Relaxed structures from a DFT study of a 4-layer stack of WSe2 in AbA BcB CaC BcB stacking; sites lettered from the bottom, anions in capitals

They can include metastable forms, forms that only their symmetry keeps from distorting, and reference structures, such as a clean host or a free molecule. Many lattices were held, and may come from another functional.

A free-standing sheet (8 Se and 4 W atoms), relaxed in r2SCAN+rVV10:
12
Lattice="2.8606 -1.6516 0 2.8606 1.6516 0 0 0 37" pbc="T T F"
Se 0 0 6.912
W 1.907 0 8.579
Se 0 0 10.247
Se 1.907 0 13.528
W 3.814 0 15.195
Se 1.907 0 16.863
Se 3.814 0 20.138
W 0 0 21.805
Se 3.814 0 23.473
Se 1.907 0 26.752
W 3.814 0 28.42
Se 1.907 0 30.087

A free-standing sheet (8 Se and 4 W atoms), relaxed in rev-vdW-DF2:
12
Lattice="2.857 -1.6495 0 2.857 1.6495 0 0 0 38" pbc="T T F"
Se 0 0 7.476
W 1.905 0 9.162
Se 0 0 10.851
Se 1.905 0 14.033
W 3.809 0 15.72
Se 1.905 0 17.409
Se 3.809 0 20.591
W 0 0 22.279
Se 3.809 0 23.967
Se 1.905 0 27.149
W 3.809 0 28.838
Se 1.905 0 30.524

A free-standing sheet (8 Se and 4 W atoms), relaxed in optB86b-vdW:
12
Lattice="2.855 -1.6483 0 2.855 1.6483 0 0 0 38" pbc="T T F"
Se 0 0 7.45
W 1.903 0 9.136
Se 0 0 10.826
Se 1.903 0 14.024
W 3.807 0 15.711
Se 1.903 0 17.401
Se 3.807 0 20.599
W 0 0 22.288
Se 3.807 0 23.976
Se 1.903 0 27.175
W 3.807 0 28.864
Se 1.903 0 30.551

A free-standing sheet (8 Se and 4 W atoms), relaxed in LDA:
12
Lattice="2.8167 -1.6262 0 2.8167 1.6262 0 0 0 37" pbc="T T F"
Se 0 0 7.189
W 1.878 0 8.859
Se 0 0 10.533
Se 1.878 0 13.612
W 3.756 0 15.284
Se 1.878 0 16.958
Se 3.756 0 20.043
W 0 0 21.716
Se 3.756 0 23.388
Se 1.878 0 26.467
W 3.756 0 28.141
Se 1.878 0 29.811
